Relaxed point defects in CdMg2Zn2S5 (Cmc21)

Each is one defect in a periodic cell, named by the atoms that it adds and removes. Nearby atoms may have rearranged, and its site needn't be the most stable one. Unless it was free, the lattice is the bulk crystal's, which may come from another functional.

Zn in place of one S atom (Cd8Mg16S39Zn17, charge +3, atomic moments summing to 0.5 μB), loosely relaxed in r2SCAN:
80
Lattice="-9.8673 -3.4455 6.4416 9.8673 3.4455 6.4416 -9.8673 10.3365 0" pbc="T T T"
S -2.112 1.043 2.302
S 2.125 1.058 2.298
S -7.83 4.51 2.35
S -5.906 8.01 2.436
S -6.04 1.175 2.471
S -3.861 4.609 2.454
S -0.002 4.683 2.623
S -9.861 8.275 2.647
Zn -12.016 9.195 3.046
Zn -7.706 9.211 3.043
Cd 0.004 2.248 3.072
Mg -4.006 2.308 3.188
Mg 4.022 2.318 3.171
Cd -9.872 5.713 3.224
Mg -5.899 5.692 3.232
Zn -1.996 5.771 3.221
Mg -3.896 9.185 3.209
Zn -7.9 2.366 3.258
Zn -9.87 10.263 4.503
S -11.828 9.303 5.545
S -7.901 9.305 5.538
S 3.897 2.319 5.637
S -11.923 2.396 5.591
S -7.865 2.408 5.58
S -2.129 5.904 5.558
S 2.1 5.891 5.554
S -2.011 12.749 5.599
S -5.943 -1.135 5.69
S -3.915 2.312 5.652
S -13.695 5.712 5.653
S -6.023 5.696 5.672
S 5.988 5.736 5.69
S -3.929 9.208 5.657
S -9.844 -1.258 5.764
S -9.868 5.588 5.76
S -0.007 9.091 5.849
Zn -7.851 -2.309 6.38
Mg -13.835 1.168 6.449
Mg -15.718 4.588 6.421
Zn 7.89 4.595 6.379
Mg -13.85 7.973 6.44
Mg -5.875 7.972 6.433
Zn -2.037 8.084 6.448
Mg -3.919 11.518 6.41
Cd -9.893 1.201 6.483
Mg -5.979 1.193 6.451
Zn -11.834 4.537 6.471
Zn -7.902 4.548 6.478
Mg -3.983 4.627 6.494
Mg 3.964 4.635 6.488
Zn 2.022 8.071 6.457
Cd 0.045 11.558 6.461
Zn -2.508 0.9 6.647
Zn 2.493 0.905 6.645
Cd -0.015 5.263 6.608
Cd -9.859 7.896 6.655
S 2.032 1.04 8.829
S -2.065 1.05 8.834
S -11.877 4.481 8.798
S -7.828 4.483 8.8
S -2.046 7.956 8.781
S -5.99 1.184 8.893
S -3.864 4.633 8.915
S -13.685 8.065 8.869
S -6.025 8.057 8.861
S -3.962 11.458 8.865
S -0.02 4.744 9.016
S -9.856 8.153 9.108
Zn -7.881 2.328 9.656
Mg -3.994 2.335 9.703
Cd -0.016 2.305 9.664
Mg 3.937 2.328 9.699
Cd -9.852 5.658 9.747
Mg -5.922 5.732 9.655
Zn -2.01 5.81 9.711
Mg -3.976 9.132 9.658
Zn -11.836 9.208 9.72
Zn -7.866 9.192 9.724
S -7.768 9.295 12.042
S -5.985 5.741 12.097

Zn in place of one S atom (Cd8Mg16S39Zn17, charge -3, atomic moments summing to 0.5 μB), relaxed in r2SCAN:
80
Lattice="-9.8673 -3.4455 6.4416 9.8673 3.4455 6.4416 -9.8673 10.3365 0" pbc="T T T"
S 2.055 1.012 2.243
S -1.992 1.041 2.281
S -7.816 4.528 2.354
S -0.031 4.665 2.428
S -5.961 7.983 2.4
S -5.995 1.17 2.467
S -3.859 4.588 2.49
S -9.844 8.14 2.571
Mg -3.895 2.233 3.187
Mg 3.929 2.246 3.168
Zn -1.92 5.736 3.234
Mg -3.966 9.108 3.238
Zn -11.836 9.242 3.192
Zn -7.839 9.222 3.165
Zn -7.876 2.37 3.276
Mg -5.894 5.7 3.26
Cd -9.865 5.695 3.379
Cd 0.074 2.231 3.556
S -9.893 -1.335 5.467
S -12.154 9.111 5.481
S -7.558 9.108 5.457
S -3.953 2.235 5.646
S 3.995 2.289 5.619
S -11.968 2.386 5.614
S -7.827 2.379 5.611
S -2.022 5.836 5.574
S 1.99 5.812 5.572
S -2.009 12.681 5.6
S -6.026 -1.19 5.712
S -13.752 5.619 5.656
S -5.956 5.595 5.701
S 5.959 5.711 5.749
S -3.828 9.12 5.685
S 0.02 9.067 5.699
S -9.863 5.715 5.873
Zn -0.008 1.866 6.008
Cd -9.895 1.038 6.305
Zn -8.008 -2.315 6.365
Zn 2.243 0.96 6.399
Cd -0.035 4.349 6.443
Mg -15.776 4.521 6.408
Mg -3.88 4.529 6.444
Zn -11.758 4.559 6.445
Zn 7.971 4.571 6.396
Zn -1.916 7.982 6.442
Zn 1.941 7.952 6.445
Mg -3.915 11.45 6.425
Zn -2.222 0.933 6.528
Mg -13.843 1.134 6.492
Mg -5.951 1.13 6.477
Zn -7.976 4.547 6.451
Mg 3.896 4.582 6.456
Mg -13.926 7.898 6.483
Mg -5.803 7.889 6.476
Cd 0.036 11.494 6.484
Cd -9.855 9.593 6.577
Cd -0.057 2.297 8.654
S 2.25 0.988 8.821
S -11.907 4.471 8.802
S -7.827 4.469 8.808
S -2.046 7.979 8.79
S -2.319 0.943 8.911
S -6.073 1.155 8.919
S -3.849 4.589 8.906
S -13.752 7.967 8.92
S -5.974 7.991 8.911
S -9.866 8.254 8.877
S -3.853 11.486 8.853
S 0 4.885 9.126
Cd -9.866 5.795 9.537
Zn -8.007 2.286 9.67
Mg 4.029 2.307 9.72
Mg -5.901 5.678 9.658
Zn -1.985 5.823 9.72
Zn -11.849 9.16 9.718
Zn -7.888 9.206 9.675
Mg -3.968 9.187 9.657
Mg -4.076 2.295 9.764
S -7.795 9.242 12.005
S -6.013 5.653 12.105

One Cd vacancy (Cd17Mg36S90Zn36, charge -2), relaxed in r2SCAN:
179
Lattice="9.8673 10.3365 -6.4416 -9.8673 10.3365 6.4416 9.8673 -3.4455 12.8831" pbc="T T T"
S 7.907 11.422 -4.069
Zn 7.89 9.318 -3.251
Mg 5.901 5.738 -3.209
Zn 11.828 9.338 -3.248
Mg 6.024 12.605 -3.239
S 2.022 5.828 -0.858
S 7.794 9.29 -0.88
S 11.935 9.301 -0.878
S 2.055 12.737 -0.865
S 5.98 5.721 -0.758
S 3.856 9.166 -0.768
S 6.001 12.613 -0.767
S 3.873 16.069 -0.766
Mg 3.935 4.592 0.02
Zn 1.974 7.986 0.021
Mg 5.905 8.052 -0.001
Cd 9.867 8.127 -0.028
Mg 13.82 8.056 -0.005
Cd 0.006 11.529 0.012
Mg 3.979 11.493 -0.01
Zn 7.972 11.488 -0.048
Zn 1.987 14.908 0.007
Mg 5.924 14.932 -0.023
Cd 0.006 18.457 0.034
Zn 1.958 1.118 0.118
Cd -0.001 4.585 0.168
S 7.811 4.5 2.349
S -2.069 7.946 2.345
S 7.81 11.384 2.334
S 11.933 11.385 2.347
S 1.944 1.103 2.378
S 2.06 7.937 2.355
S 3.868 11.499 2.45
S -2.056 14.824 2.358
S 2.051 14.817 2.352
S 5.995 14.948 2.443
S 3.859 4.62 2.462
S 6 8.053 2.457
S 13.742 8.061 2.452
S 9.87 8.171 2.547
S 3.852 18.392 2.459
S -0.006 4.606 2.647
S -0.003 11.594 2.564
S -0.003 18.491 2.576
Mg 3.839 2.269 3.204
Zn 7.857 2.333 3.226
Zn -1.89 5.746 3.197
Zn 1.887 5.73 3.198
Mg 5.886 5.727 3.223
Cd 9.863 5.717 3.217
Cd -0.005 9.114 3.223
Mg -3.965 9.18 3.233
Mg 3.96 9.176 3.22
Zn 7.889 9.237 3.21
Zn 11.847 9.238 3.223
Mg 5.913 12.625 3.203
Cd 9.869 12.598 3.174
Zn -1.976 12.661 3.231
Zn 1.978 12.652 3.226
Cd 0.001 16.047 3.231
Mg 3.959 16.08 3.213
S 7.812 2.399 5.57
S -2.053 5.861 5.563
S 2.049 5.856 5.565
S -7.813 9.301 5.559
S 7.818 9.291 5.567
S 11.936 9.278 5.574
S -2.068 12.737 5.576
S 2.051 12.737 5.573
S 7.817 16.179 5.551
S 0.002 2.152 5.655
S 3.864 2.278 5.677
S 6.001 5.723 5.68
S 13.743 5.728 5.682
S -3.874 9.182 5.683
S 3.869 9.177 5.676
S 15.882 9.168 5.67
S 9.874 12.51 5.75
S -6.015 12.619 5.671
S 6.002 12.618 5.664
S 3.873 16.06 5.672
S 9.875 5.626 5.776
S -0.007 9.079 5.781
S -0.004 15.968 5.788
Cd -0.005 4.53 6.337
Zn 1.897 1.163 6.413
Mg 5.888 1.162 6.439
Cd 9.867 1.195 6.449
Mg 3.941 4.594 6.423
Zn 7.894 4.563 6.447
Zn 1.969 7.997 6.439
Mg 5.906 8.046 6.435
Cd 9.875 8.091 6.45
Zn 11.847 11.446 6.438
Cd -0.013 11.538 6.45
Mg 3.965 11.496 6.439
Zn 7.9 11.459 6.436
Zn -1.987 14.91 6.444
Zn 1.974 14.908 6.441
Mg 5.911 14.94 6.436
Zn 11.853 4.566 6.462
Mg 15.791 4.61 6.459
Zn -1.985 7.997 6.452
Mg -5.919 8.059 6.457
Mg 13.862 8.055 6.463
Mg -3.993 11.505 6.46
Zn 17.783 8.004 6.554
S 7.817 4.487 8.793
S 11.932 4.495 8.802
S -2.068 7.946 8.796
S 2.057 7.947 8.788
S 7.819 11.39 8.785
S 11.922 11.384 8.785
S 2.059 14.841 8.79
S 6.011 1.169 8.894
S 3.869 4.613 8.888
S 15.866 4.598 8.899
S -0.001 4.72 8.949
S 6.007 8.062 8.891
S 13.761 8.075 8.91
S -3.899 11.525 8.909
S 3.871 11.512 8.894
S 6.004 14.955 8.889
S 9.874 1.268 8.99
S 9.876 8.161 9.002
S -0.009 11.617 9.002
S 9.872 15.05 8.984
Zn -1.968 5.762 9.639
Zn 1.96 5.769 9.641
Mg 5.915 -1.152 9.674
Mg 3.966 2.287 9.659
Zn 7.902 2.319 9.697
Zn 11.844 2.326 9.693
Mg 5.904 5.733 9.657
Cd 9.873 5.694 9.674
Mg 13.852 5.75 9.663
Cd -0.008 9.144 9.655
Mg -3.991 9.195 9.653
Mg 3.966 9.185 9.661
Zn 7.901 9.23 9.668
Zn 11.868 9.217 9.671
Mg 5.912 12.637 9.665
Cd 9.877 12.594 9.682
Mg 13.847 12.615 9.664
Zn 1.973 12.68 9.665
Mg 3.971 16.083 9.671
Zn 7.903 16.125 9.676
S 7.842 2.38 12.028
S 2.059 5.834 11.992
S 7.815 9.293 12.014
S 2.059 12.741 12.008
S 7.817 16.187 12.002
S 3.879 2.271 12.115
S 6.004 5.718 12.108
S -3.865 9.173 12.111
S 3.872 9.17 12.112
S 6.001 12.616 12.116
S 9.869 -1.277 12.197
S 9.871 5.625 12.219
S 0.007 9.068 12.21
S 9.87 12.526 12.23
Mg 5.926 1.142 12.901
Zn 7.9 4.54 12.891
Cd 0.002 4.631 12.87
Mg 3.967 4.591 12.881
Zn -1.976 8.008 12.879
Zn 1.979 7.991 12.883
Mg 5.908 8.037 12.885
Mg 3.964 11.492 12.89
Zn 7.897 11.458 12.901
S -2.052 7.941 15.215
S 2.055 7.934 15.217
S 6.007 1.174 15.343
S 3.872 4.605 15.331
S 5.995 8.059 15.336
S 3.865 11.499 15.339
Zn 1.985 5.773 16.114
Cd 0.004 9.14 16.127
Mg 3.952 9.178 16.119

One Mg vacancy (Cd18Mg35S90Zn36, charge -2), relaxed in r2SCAN:
179
Lattice="9.8673 10.3365 -6.4416 -9.8673 10.3365 6.4416 9.8673 -3.4455 12.8831" pbc="T T T"
S 7.85 11.396 -4.076
Zn 11.86 9.32 -3.259
Mg 5.903 5.735 -3.215
Zn 7.906 9.226 -3.215
Mg 5.94 12.632 -3.221
S 2.065 5.84 -0.877
S 7.795 9.288 -0.867
S 11.909 9.297 -0.887
S 2.058 12.745 -0.873
S 5.983 5.711 -0.776
S 3.872 9.168 -0.768
S 5.995 12.618 -0.766
S 3.874 16.07 -0.773
Cd 0.024 4.631 0.037
Zn 1.982 7.992 0.02
Mg 5.901 8.019 0.019
Cd 9.875 8.102 -0.005
Mg 13.819 8.074 -0.021
Cd 0.007 11.528 0.003
Mg 3.964 11.488 0.001
Zn 7.909 11.463 -0.004
Zn 1.987 14.914 0.011
Mg 5.912 14.942 -0.001
Cd 0.019 18.444 0.025
Zn 1.998 1.104 0.101
Mg 3.952 4.567 0.093
S -2.065 7.937 2.341
S 2.028 7.967 2.35
S 7.806 11.375 2.347
S -2.054 14.828 2.344
S 2.191 1.081 2.361
S 7.812 4.485 2.353
S 13.741 8.067 2.445
S 11.901 11.373 2.365
S 2.054 14.821 2.352
S 3.852 4.582 2.466
S 6.004 8.038 2.468
S 3.871 11.495 2.454
S 5.994 14.941 2.451
S 3.869 18.384 2.457
S 0.007 4.712 2.578
S 9.872 8.153 2.557
S -0.003 11.608 2.55
S 0.008 18.49 2.565
Cd 0.164 2.208 3.199
Zn 7.817 2.274 3.189
Zn 2.06 5.746 3.174
Mg 5.831 5.664 3.201
Cd 9.847 5.684 3.218
Zn -1.962 5.766 3.225
Cd -0.017 9.141 3.238
Mg -3.966 9.192 3.219
Mg 3.961 9.161 3.215
Zn 7.887 9.202 3.218
Zn 11.843 9.227 3.228
Mg 5.906 12.623 3.22
Cd 9.861 12.593 3.21
Zn -1.982 12.664 3.228
Zn 1.978 12.653 3.23
Cd 0.001 16.038 3.234
Mg 3.961 16.083 3.222
S -7.806 9.289 5.55
S 7.821 2.4 5.557
S -2.056 5.855 5.568
S 2.053 5.866 5.552
S 7.813 9.295 5.57
S 11.927 9.283 5.578
S -6.012 12.613 5.639
S -2.078 12.741 5.557
S 2.043 12.736 5.571
S 7.817 16.181 5.558
S 3.855 2.282 5.689
S 5.999 5.728 5.67
S 13.744 5.725 5.67
S -3.881 9.188 5.658
S 3.867 9.18 5.672
S 15.875 9.166 5.669
S 5.999 12.621 5.674
S 3.868 16.067 5.676
S 0.006 2.167 5.772
S 9.873 5.619 5.776
S -0.013 9.082 5.786
S 9.873 12.517 5.771
S -0.009 15.959 5.782
Zn 2.05 1.155 6.431
Mg 5.846 1.195 6.378
Cd 9.853 1.201 6.436
Mg 3.947 4.543 6.385
Cd 0.02 4.63 6.407
Zn 7.875 4.552 6.424
Zn 11.847 4.556 6.443
Mg 15.784 4.603 6.442
Zn -2.003 8.024 6.449
Zn 1.969 8.003 6.437
Mg 5.901 8.035 6.428
Mg 13.843 8.046 6.444
Cd 9.866 8.082 6.44
Mg 3.955 11.497 6.437
Zn 7.897 11.459 6.439
Zn 11.859 11.458 6.425
Zn 1.973 14.906 6.442
Mg 5.907 14.948 6.437
Zn 17.779 8.021 6.473
Mg -5.902 8.063 6.458
Mg -3.994 11.514 6.526
Cd -0.036 11.55 6.465
Zn -1.998 14.895 6.464
S 7.818 4.495 8.781
S 11.928 4.494 8.787
S -2.079 7.937 8.79
S 2.042 7.956 8.784
S 7.825 11.393 8.785
S 11.929 11.381 8.778
S 2.064 14.842 8.788
S 6.022 1.163 8.871
S 3.865 4.637 8.877
S 15.871 4.615 8.891
S 6.004 8.069 8.885
S 13.754 8.061 8.897
S -3.865 11.502 8.894
S 3.886 11.512 8.888
S 6.008 14.959 8.891
S 9.878 1.271 8.99
S -0.004 4.716 8.98
S 9.873 8.163 8.995
S 0.024 11.624 9.006
S 9.869 15.052 8.991
Mg 3.968 2.294 9.582
Mg 5.903 5.738 9.639
Zn -1.98 5.784 9.65
Zn 1.974 5.784 9.641
Cd -0.031 9.16 9.644
Mg 3.958 9.185 9.649
Mg -3.982 9.264 9.646
Mg 5.916 -1.143 9.651
Zn 7.891 2.329 9.658
Zn 11.854 2.324 9.673
Cd 9.869 5.692 9.662
Mg 13.837 5.736 9.667
Zn 7.894 9.23 9.659
Zn 11.855 9.218 9.666
Mg 5.916 12.637 9.657
Cd 9.883 12.592 9.67
Mg 13.836 12.632 9.658
Zn 1.986 12.679 9.662
Mg 3.968 16.089 9.657
Zn 7.901 16.13 9.672
S 7.83 2.394 12.007
S 2.056 5.839 11.992
S 7.821 9.294 12.002
S 2.061 12.735 12.006
S 7.822 16.188 12.014
S 3.876 2.277 12.068
S 6.005 5.721 12.095
S -3.862 9.169 12.115
S 3.871 9.17 12.101
S 6.01 12.616 12.107
S 9.882 -1.272 12.219
S 9.873 5.621 12.212
S 0.005 9.07 12.204
S 9.873 12.523 12.219
Mg 5.91 1.157 12.865
Cd 0.002 4.645 12.88
Mg 3.967 4.59 12.857
Zn 7.895 4.552 12.882
Zn -1.981 8.019 12.873
Zn 1.974 8 12.872
Mg 5.909 8.041 12.864
Mg 3.967 11.491 12.872
Zn 7.9 11.453 12.892
S -2.04 7.944 15.224
S 2.058 7.937 15.211
S 5.997 1.17 15.321
S 3.872 4.611 15.311
S 6 8.061 15.306
S 3.875 11.503 15.315
Zn 1.985 5.777 16.105
Cd 0.015 9.146 16.123
Mg 3.964 9.182 16.104

One Zn vacancy (Cd18Mg36S90Zn35, charge -2), relaxed in r2SCAN:
179
Lattice="9.8673 10.3365 -6.4416 -9.8673 10.3365 6.4416 9.8673 -3.4455 12.8831" pbc="T T T"
S 7.806 11.378 -4.09
Zn 7.896 9.214 -3.207
Zn 11.856 9.213 -3.213
Mg 5.906 12.628 -3.214
S 2.063 5.842 -0.867
S 7.815 9.288 -0.863
S 11.906 9.284 -0.867
S 2.059 12.744 -0.875
S 5.985 5.731 -0.791
S 3.872 9.171 -0.761
S 5.996 12.615 -0.762
S 3.876 16.07 -0.765
Cd 0.007 4.634 -0.003
Mg 3.976 4.592 0.021
Zn 1.981 8.001 0.022
Mg 5.909 8.03 0.015
Cd 9.866 8.063 0.04
Mg 13.828 8.051 0.002
Zn 7.892 11.447 0.021
Cd 0.004 11.53 0.008
Mg 3.959 11.49 0.011
Zn 1.988 14.907 0.017
Mg 5.912 14.942 0.008
Cd 0.014 18.427 0.013
Zn 7.872 4.579 0.101
S 7.768 4.428 2.345
S -2.05 7.933 2.347
S -2.051 14.821 2.345
S 2.032 1.044 2.359
S 2.042 7.93 2.359
S 7.81 11.369 2.361
S 11.913 11.372 2.355
S 2.052 14.816 2.352
S 3.865 4.601 2.466
S 5.981 8.06 2.463
S 13.73 8.058 2.459
S 3.862 11.503 2.46
S 6 14.943 2.457
S 3.858 18.359 2.464
S -0.001 4.706 2.554
S 9.867 8.115 2.587
S -0.006 11.601 2.552
S 0 18.49 2.56
Cd -0.001 2.244 3.237
Mg 4.024 2.241 3.202
Cd 9.762 5.569 3.202
Mg 5.964 5.694 3.207
Zn -1.969 5.77 3.228
Zn 1.991 5.751 3.23
Mg -3.954 9.188 3.225
Mg 3.953 9.176 3.231
Zn 7.895 9.186 3.222
Zn 11.82 9.204 3.231
Mg 5.903 12.622 3.228
Cd 9.865 12.584 3.224
Cd 0 16.024 3.243
Mg -3.961 16.069 3.217
Mg 3.957 16.057 3.239
Cd -0.006 9.144 3.259
Zn -1.976 12.664 3.27
Zn 1.963 12.66 3.254
S 7.781 2.422 5.522
S -2.052 5.85 5.57
S 2.053 5.849 5.575
S -7.802 9.292 5.573
S 7.813 9.294 5.573
S 11.92 9.287 5.578
S 2.032 12.728 5.578
S -2.068 12.752 5.575
S 7.809 16.18 5.576
S 3.859 2.275 5.676
S 6.006 5.737 5.679
S 13.74 5.723 5.677
S -3.859 9.167 5.661
S 3.865 9.177 5.679
S 15.866 9.164 5.673
S -5.995 12.616 5.667
S 5.994 12.613 5.678
S 3.864 16.056 5.687
S -0.006 2.176 5.79
S 9.861 5.612 5.781
S -0.005 9.099 5.792
S 9.872 12.516 5.78
S 0 15.952 5.772
Zn 1.991 1.116 6.445
Mg 5.963 1.191 6.406
Cd 9.772 1.261 6.371
Zn 7.883 4.473 6.442
Zn 11.831 4.544 6.427
Mg 3.979 4.597 6.424
Mg 15.773 4.597 6.44
Mg 5.901 8.039 6.44
Mg 13.829 8.039 6.439
Zn 17.764 8.005 6.448
Cd 9.862 8.056 6.431
Zn 11.847 11.446 6.445
Zn 7.891 11.454 6.443
Mg 5.9 14.937 6.449
Cd 0.004 4.647 6.454
Zn -1.967 8.021 6.469
Zn 1.961 8.02 6.451
Mg -5.886 8.063 6.464
Zn -7.871 11.463 6.463
Mg -3.955 11.49 6.53
Mg 3.942 11.497 6.453
Zn 1.967 14.884 6.472
Cd -0.042 11.579 6.596
S 7.814 4.508 8.815
S 11.93 4.492 8.787
S -2.051 7.942 8.805
S 2.044 7.932 8.79
S 7.83 11.389 8.788
S 11.933 11.382 8.791
S 2.059 14.816 8.802
S 5.995 1.161 8.897
S 3.863 4.608 8.89
S 15.867 4.616 8.891
S 5.999 8.063 8.897
S 13.74 8.056 8.895
S -3.908 11.464 8.887
S 3.916 11.5 8.896
S 6.005 14.958 8.901
S 9.875 1.276 8.98
S -0.004 4.712 9.005
S 9.871 8.161 8.993
S 9.872 15.052 9.001
S -0.02 11.649 9.065
Mg 3.963 2.284 9.649
Zn 7.893 2.331 9.641
Mg -3.976 9.237 9.642
Cd 0.001 9.248 9.642
Zn 1.949 12.605 9.636
Mg 5.904 -1.154 9.654
Zn 11.841 2.325 9.666
Mg 5.9 5.737 9.659
Cd 9.874 5.692 9.663
Mg 13.829 5.73 9.67
Zn -1.979 5.799 9.672
Zn 1.977 5.786 9.663
Mg 3.948 9.183 9.654
Zn 7.891 9.223 9.659
Zn 11.845 9.215 9.665
Mg 5.922 12.633 9.669
Cd 9.88 12.589 9.671
Mg 13.836 12.632 9.669
Mg 3.944 16.068 9.663
Zn 7.894 16.128 9.667
S 7.817 2.392 12.003
S 2.056 5.846 12.013
S 7.819 9.29 12.003
S 2.065 12.726 12.008
S 7.821 16.178 12.014
S 3.869 2.276 12.111
S 6 5.72 12.115
S -3.88 9.165 12.12
S 3.867 9.162 12.111
S 6.005 12.609 12.121
S 9.872 -1.276 12.216
S 9.872 5.619 12.222
S 0 9.079 12.221
S 9.875 12.515 12.22
Mg 5.91 1.152 12.876
Zn 7.894 4.549 12.885
Cd -0.001 4.648 12.888
Mg 3.962 4.599 12.881
Zn -1.977 8.03 12.867
Zn 1.954 8.02 12.889
Mg 5.905 8.045 12.88
Zn 7.894 11.449 12.896
Mg 3.948 11.486 12.882
S -2.048 7.943 15.229
S 2.057 7.934 15.236
S 5.998 1.165 15.332
S 3.874 4.611 15.333
S 6.003 8.059 15.326
S 3.87 11.498 15.334
Zn 1.985 5.776 16.115
Cd 0.006 9.167 16.097
Mg 3.969 9.179 16.111
